Relaxed point defects in Cd2Ge2AsP3 (C2)

Each is one defect in a periodic cell, named by the atoms that it adds and removes. Nearby atoms may have rearranged, and its site needn't be the most stable one. Unless it was free, the lattice is the bulk crystal's, which may come from another functional.

One interstitial Fe atom (As6Cd12FeGe12P18, charge +2, atomic moments summing to 3.5 μB), loosely relaxed in r2SCAN:
49
Lattice="3.4772 -8.6948 5.157 3.4772 8.6948 5.157 -5.4028 0 10.3418" pbc="T T T"
Fe 0.39 0.108 1.891
P 1.128 -1.472 3.544
P 1.192 4.383 3.737
Cd -0.833 0.004 4.596
As 3.43 -4.473 5.094
Cd 1.452 -2.842 5.814
Cd 1.517 2.892 5.803
P -0.381 1.403 6.649
Ge 4.015 -5.666 7.123
Ge 3.996 -0.079 7.102
Ge 4.052 5.558 7.106
P 2.214 -7.048 7.723
P 2.11 -1.302 7.714
P 2.114 4.444 7.729
Ge 0.195 -5.89 8.329
Ge 0.25 5.717 8.327
Ge 0.236 -0.08 8.351
P -1.51 -1.556 8.835
P 4.63 1.381 8.818
Cd 2.678 -2.879 9.627
Cd -3.37 -0.012 9.599
Cd 2.699 2.866 9.634
As 0.788 -4.586 10.283
As 0.751 1.235 10.318
As 0.739 7.02 10.309
Cd 4.899 -0.015 10.903
Cd -1.119 2.964 10.928
Cd -1.163 -2.949 10.96
P 3.069 4.265 11.746
P 3.073 -1.524 11.767
P -3.122 1.437 11.822
Ge 1.304 -5.875 12.265
Ge 1.3 -0.088 12.266
Ge 1.296 5.699 12.267
P -0.556 -7.122 12.911
P -0.569 -1.34 12.856
P -0.603 4.5 12.912
Ge -2.44 -5.915 13.536
Ge -2.374 -0.068 13.547
Ge -2.457 5.798 13.486
P 1.926 -4.387 13.96
P 1.928 1.359 13.986
Cd 0.028 -2.887 14.795
Cd 0.03 2.885 14.776
As -1.925 1.265 15.497
As -1.85 7.01 15.574
Cd 2.302 0.021 16.144
P 0.378 -1.478 16.92
P 0.444 4.197 16.944

One interstitial Fe atom (As6Cd12FeGe12P18, charge +4, atomic moments summing to 3.6 μB), relaxed in r2SCAN:
49
Lattice="3.4772 -8.6948 5.157 3.4772 8.6948 5.157 -5.4028 0 10.3418" pbc="T T T"
P 1.1 -1.515 3.699
P 1.103 4.256 3.683
Cd -0.712 0.13 4.516
As 3.38 -4.58 5.132
As 3.413 1.278 5.112
As 3.442 7.083 5.185
Cd 1.501 -2.87 5.822
Cd 1.483 2.934 5.837
P -0.393 1.415 6.695
Ge 3.956 -0.03 7.049
Ge 3.961 -5.874 7.096
Ge 3.991 5.731 7.113
P 2.093 -7.113 7.731
P 2.135 -1.33 7.726
P 2.147 4.451 7.751
Ge 0.294 5.743 8.3
Ge 0.252 -5.866 8.418
Ge 0.272 -0.06 8.382
P 4.639 1.344 8.796
P -1.51 -1.479 8.914
P -1.517 4.367 8.961
Cd 2.709 -2.867 9.66
Cd -3.474 -0.022 9.679
Cd 2.756 2.893 9.656
As 0.834 1.24 10.339
As 0.785 -4.527 10.38
As 0.79 7.031 10.357
Cd -1.177 -2.894 11.02
Cd 4.96 0.034 10.973
Cd -1.16 2.739 11.044
Fe -1.22 5.726 10.957
P 3.066 -1.495 11.792
P -3.145 1.378 11.797
P 3.125 4.244 11.813
Ge 1.271 -5.873 12.337
Ge 1.291 -0.069 12.323
Ge 1.448 5.738 12.371
P -0.635 -1.268 12.89
P -0.583 4.558 12.877
P -0.591 -7.094 12.983
Ge -2.516 -5.865 13.48
Ge -2.541 -0.059 13.525
Ge -2.551 5.727 13.63
P 1.918 1.406 14.031
Cd -0.217 -2.896 14.723
Cd -0.001 2.866 14.826
Cd 2.333 0.128 16.175
P 0.452 -1.577 16.935
P 0.362 4.3 16.913

One interstitial Fe atom (As6Cd12FeGe12P18, atomic moments summing to 2 μB), loosely relaxed in r2SCAN:
49
Lattice="3.4772 -8.6948 5.157 3.4772 8.6948 5.157 -5.4028 0 10.3418" pbc="T T T"
P 1.179 -1.532 3.678
P 1.173 4.17 3.862
Cd -0.76 -0.027 4.457
As 3.483 -4.625 5.173
Cd 1.598 -2.889 5.83
Cd 1.543 2.771 5.986
P -0.329 -4.396 6.638
P -0.437 1.336 6.623
Fe 4.591 -3.504 7.124
Ge 3.995 0.006 7.098
Ge 4.015 5.722 7.092
Ge 4.018 -5.958 7.164
P 2.097 -7.172 7.696
P 2.135 -1.271 7.731
P 2.141 4.491 7.746
Ge 0.264 -5.894 8.346
Ge 0.242 5.702 8.335
Ge 0.231 -0.076 8.362
P 4.636 1.443 8.826
P -1.516 4.244 8.838
P -1.531 -1.51 8.857
Cd 2.751 -2.882 9.611
Cd -3.445 0.018 9.644
Cd 2.729 2.93 9.677
As 0.794 -4.552 10.294
As 0.789 1.25 10.322
As 0.788 7.012 10.307
Cd 4.97 -0.022 10.918
Cd -1.149 -2.907 10.977
Cd -1.161 2.9 11.01
P 3.07 -1.532 11.776
P -3.065 1.366 11.801
Ge 1.294 -5.885 12.254
Ge 1.313 -0.084 12.278
Ge 1.369 5.72 12.281
P -0.59 -7.129 12.86
P -0.567 -1.325 12.898
P -0.491 4.485 12.891
Ge -2.45 -5.86 13.459
Ge -2.453 -0.1 13.514
Ge -2.35 5.711 13.532
P 1.958 1.372 13.997
Cd 0.058 -2.926 14.768
Cd 0.059 2.89 14.794
As -1.918 1.272 15.446
As -1.912 7.066 15.479
Cd 2.306 -0.064 16.107
P 0.386 4.299 16.911
P 0.326 -1.491 16.978

One interstitial Fe atom (As6Cd12FeGe12P18, charge -2, atomic moments summing to 2 μB), loosely relaxed in r2SCAN:
49
Lattice="3.4772 -8.6948 5.157 3.4772 8.6948 5.157 -5.4028 0 10.3418" pbc="T T T"
P 1.191 -1.545 3.684
Cd -0.629 0.07 4.488
As 3.465 -4.501 5.164
As 3.439 1.154 5.215
As 3.325 7.048 5.175
Cd 1.508 2.817 5.802
Cd 1.508 -2.859 5.888
P -0.377 -4.399 6.71
P -0.478 1.407 6.667
Ge 3.958 -5.875 7.113
Ge 3.993 5.734 7.089
Ge 4.171 -0.282 7.158
P 2.118 4.49 7.64
P 2.096 -7.135 7.715
P 2.029 -1.193 7.719
Ge 0.308 5.891 8.088
Ge 0.245 -5.883 8.39
Ge 0.134 -0.078 8.35
P 4.507 1.54 8.749
P 4.468 -4.446 8.873
P -1.648 -1.481 8.895
P -1.335 4.533 9.01
Cd 2.508 -2.898 9.507
Cd -3.631 -0.04 9.623
Cd 2.618 3.034 9.682
As 0.936 7.009 10.133
As 0.694 1.303 10.296
As 0.724 -4.589 10.387
Cd 4.922 0.171 10.842
Cd -1.18 -2.869 10.985
Cd -1.279 2.812 11.129
Fe -0.627 5.476 11.093
P 3.032 -1.411 11.536
P -3.201 1.324 11.788
Ge 1.288 -0.045 12.225
Ge 1.287 5.627 12.431
Ge 1.335 -5.763 12.454
P -0.612 -7.029 12.945
P -0.575 -1.286 12.894
P -0.608 4.356 13.106
Ge -2.533 -5.816 13.542
Ge -2.464 -0.069 13.537
Ge -2.518 5.563 13.643
P 1.966 1.344 13.991
Cd 0 -2.876 14.792
Cd 0.028 2.701 14.935
Cd 2.581 0.066 16.132
P 1.054 -1.893 16.871
P 0.386 4.32 16.929

One interstitial Fe atom (As6Cd12FeGe12P18, charge -4), loosely relaxed in r2SCAN:
49
Lattice="3.4772 -8.6948 5.157 3.4772 8.6948 5.157 -5.4028 0 10.3418" pbc="T T T"
P 1.152 -1.535 3.74
Cd -0.744 0.04 4.569
As 3.374 1.125 5.257
As 3.327 7.103 5.272
Cd 1.444 2.854 5.813
Cd 1.744 -2.838 5.863
P -0.226 -4.347 6.428
P -0.538 1.473 6.684
Ge 3.965 -5.923 7.136
Ge 4.185 -0.336 7.137
Ge 4.035 5.73 7.125
P 2.133 4.547 7.63
P 2.072 -7.128 7.727
P 2.038 -1.19 7.763
Ge 0.311 5.926 8.107
Ge 0.204 -5.784 8.189
Ge 0.096 -0.068 8.305
P 4.51 1.503 8.736
P -1.641 -1.551 8.766
P 4.418 -4.431 8.866
P -0.914 4.335 9.263
Cd 2.355 -2.989 9.521
Cd -3.619 -0.104 9.53
Cd 2.53 2.938 9.587
As 0.658 7.154 10.146
As 0.61 -4.741 10.329
As 0.592 1.247 10.309
Cd -1.146 -2.883 10.904
Cd 4.881 0.179 10.873
Fe -0.637 5.409 11.173
P 3.004 -1.453 11.499
Cd -1.263 2.783 11.475
P -3.201 1.234 11.807
Ge 1.226 -0.135 12.193
Ge 1.346 5.581 12.215
Ge 1.328 -5.573 12.586
P -0.605 -6.995 12.964
P -0.57 -1.44 12.967
P -0.624 4.521 13.227
Ge -2.515 -5.818 13.571
Ge -2.466 -0.133 13.576
Ge -2.574 5.661 13.69
P 1.854 1.495 13.75
Cd 0.373 -3.017 14.848
Cd -0.101 2.721 14.913
As -1.746 -4.515 15.496
Cd 2.398 0.405 15.99
P 1.28 -1.811 16.907
P 0.408 4.307 16.928

One interstitial Fe atom (As6Cd12FeGe12P18, charge -3, atomic moments summing to 1.1 μB), loosely relaxed in r2SCAN:
49
Lattice="3.4772 -8.6948 5.157 3.4772 8.6948 5.157 -5.4028 0 10.3418" pbc="T T T"
P 1.194 -1.565 3.711
Cd -0.698 -0.051 4.531
As 3.412 1.15 5.24
As 3.311 7.037 5.192
Cd 1.486 2.834 5.826
Cd 1.633 -2.833 5.895
P -0.237 -4.392 6.649
P -0.485 1.392 6.641
Ge 3.961 -5.902 7.147
Ge 4.206 -0.297 7.148
Ge 3.99 5.733 7.109
P 2.061 -1.163 7.74
P 2.095 4.526 7.67
P 2.114 -7.176 7.752
Ge 0.277 5.93 8.113
Ge 0.279 -5.869 8.346
Ge 0.131 -0.078 8.329
P -1.639 -1.515 8.817
P 4.511 1.537 8.753
P 4.432 -4.451 8.894
P -1.315 4.547 9.069
Cd 2.466 -2.918 9.511
Cd -3.644 -0.093 9.545
Cd 2.605 3.014 9.683
As 0.712 7.119 10.162
As 0.659 1.295 10.285
As 0.686 -4.62 10.391
Cd 4.935 0.18 10.849
Cd -1.201 -2.846 10.954
Fe -0.536 5.302 11.117
Cd -1.314 2.769 11.213
P 3.04 -1.408 11.513
P -3.235 1.265 11.769
Ge 1.286 -0.053 12.199
Ge 1.363 5.575 12.317
Ge 1.364 -5.74 12.479
P -0.588 -1.284 12.898
P -0.615 -6.976 12.96
P -0.617 4.368 13.141
Ge -2.536 -5.787 13.574
Ge -2.49 -0.07 13.55
Ge -2.541 5.567 13.621
P 1.927 1.445 13.887
Cd 0.058 -2.821 14.843
Cd -0.027 2.718 14.935
As -1.861 -4.504 15.53
Cd 2.408 0.272 16.087
P 1.319 -1.957 16.827
P 0.381 4.323 16.936

One interstitial Fe atom (As6Cd12FeGe12P18, charge -1, atomic moments summing to 1.2 μB), loosely relaxed in r2SCAN:
49
Lattice="3.4772 -8.6948 5.157 3.4772 8.6948 5.157 -5.4028 0 10.3418" pbc="T T T"
P 1.177 -1.529 3.686
P 1.325 4.17 3.969
Cd -0.766 0.001 4.404
Cd 1.644 -2.938 5.819
Cd 1.503 2.716 6.05
P -0.32 -4.411 6.622
P -0.484 1.302 6.633
Ge 3.976 -0.032 7.039
Ge 4.015 5.742 7.084
Ge 4.02 -5.813 7.158
Fe 4.574 -3.472 7.276
P 2.122 -7.108 7.657
P 2.126 -1.299 7.716
P 2.138 4.505 7.746
Ge 0.26 -5.9 8.346
Ge 0.236 5.712 8.327
Ge 0.216 -0.108 8.362
P 4.606 1.406 8.789
P -1.523 4.258 8.838
P -1.547 -1.534 8.864
Cd 2.843 -2.9 9.574
Cd -3.42 0.058 9.629
Cd 2.728 2.915 9.659
As 0.826 -4.539 10.276
As 0.763 1.262 10.304
As 0.786 7.027 10.301
Cd 4.973 -0.013 10.912
Cd -1.157 -2.942 10.979
Cd -1.189 2.918 11.027
P 3.063 -1.53 11.755
P -3.116 1.41 11.786
Ge 1.272 -5.877 12.253
Ge 1.309 -0.069 12.257
Ge 1.381 5.711 12.267
P -0.624 -7.118 12.843
P -0.587 -1.292 12.857
P -0.449 4.464 12.912
Ge -2.494 -5.861 13.483
Ge -2.483 -0.068 13.483
Ge -2.327 5.61 13.654
P 1.981 1.326 14.02
Cd 0.084 -2.851 14.741
Cd 0.085 2.858 14.798
As -1.822 -4.561 15.436
As -1.943 1.285 15.427
As -1.876 7.102 15.48
Cd 2.245 -0.136 16.166
P 0.365 4.288 16.905
P 0.262 -1.582 17.018

One interstitial Fe atom (As6Cd12FeGe12P18, charge +1, atomic moments summing to 2.8 μB), relaxed in r2SCAN:
49
Lattice="3.4772 -8.6948 5.157 3.4772 8.6948 5.157 -5.4028 0 10.3418" pbc="T T T"
Fe 0.513 0.249 2.077
P 1.148 -1.501 3.568
P 1.165 4.346 3.705
Cd -0.817 0.009 4.564
As 3.466 1.247 5.152
Cd 1.446 -2.862 5.813
Cd 1.507 2.884 5.792
P -0.395 1.398 6.645
Ge 3.974 -5.689 7.087
Ge 4.001 -0.086 7.106
Ge 4.026 5.609 7.076
P 2.184 -7.026 7.695
P 2.11 -1.309 7.71
P 2.113 4.45 7.714
Ge 0.237 -0.083 8.348
Ge 0.248 5.718 8.317
Ge 0.185 -5.908 8.353
P -1.522 -1.533 8.844
P 4.634 1.368 8.831
Cd 2.686 -2.88 9.632
Cd 2.714 2.879 9.63
Cd -3.395 0.003 9.655
As 0.776 -4.579 10.297
As 0.768 1.233 10.306
As 0.755 7.022 10.301
Cd 4.996 -0.03 10.939
Cd -1.096 2.971 10.921
Cd -1.179 -2.947 10.964
P 3.091 -1.506 11.762
P -3.058 1.47 11.808
P 3.062 4.255 11.773
Ge 1.29 -5.878 12.271
Ge 1.3 -0.091 12.261
Ge 1.301 5.713 12.274
P -0.567 -7.132 12.911
P -0.568 -1.342 12.856
P -0.59 4.495 12.893
Ge -2.459 -5.915 13.505
Ge -2.392 -0.08 13.537
Ge -2.463 5.747 13.495
P 1.924 -4.383 13.96
P 1.906 1.343 14.002
Cd 0.02 -2.884 14.795
Cd 0.006 2.874 14.764
As -1.983 -4.477 15.405
As -1.87 7.02 15.499
Cd 2.301 -0.007 16.152
P 0.375 -1.505 16.932
P 0.406 4.209 16.922

One interstitial Fe atom (As6Cd12FeGe12P18, charge +3, atomic moments summing to 4.2 μB), loosely relaxed in r2SCAN:
49
Lattice="3.4772 -8.6948 5.157 3.4772 8.6948 5.157 -5.4028 0 10.3418" pbc="T T T"
Fe 0.463 0.026 1.902
P 1.165 -1.461 3.606
P 1.17 4.352 3.732
Cd -0.826 -0.007 4.62
As 3.433 -4.487 5.097
Cd 1.525 2.899 5.813
Cd 1.471 -2.885 5.876
P -0.38 1.418 6.646
Ge 4.02 -5.701 7.108
Ge 3.997 -0.079 7.109
Ge 4.021 5.614 7.11
P 2.22 -7.116 7.702
P 2.105 -1.289 7.72
P 2.107 4.469 7.728
Ge 0.18 -5.898 8.337
Ge 0.223 -0.073 8.346
Ge 0.235 5.723 8.328
P -1.523 -1.553 8.832
P 4.621 1.396 8.812
Cd 2.672 -2.879 9.619
Cd -3.374 0.015 9.564
Cd 2.692 2.876 9.623
As 0.79 -4.59 10.27
As 0.75 1.237 10.312
As 0.742 7.017 10.31
Cd 4.873 -0.01 10.886
Cd -1.107 2.965 10.922
Cd -1.15 -2.924 10.952
P 3.063 4.248 11.748
P 3.068 -1.528 11.761
P -3.108 1.406 11.821
Ge 1.298 -5.867 12.263
Ge 1.306 -0.079 12.261
Ge 1.294 5.698 12.265
P -0.579 -7.097 12.891
P -0.551 -1.342 12.863
P -0.599 4.488 12.918
Ge -2.477 5.758 13.438
Ge -2.465 -5.887 13.522
Ge -2.331 -0.062 13.575
P 1.922 -4.39 13.965
P 1.925 1.352 13.999
Cd 0.03 -2.894 14.798
Cd 0.04 2.904 14.802
As -1.907 1.28 15.515
As -1.881 7.041 15.531
Cd 2.308 0.014 16.146
P 0.377 -1.478 16.914
P 0.434 4.262 16.942
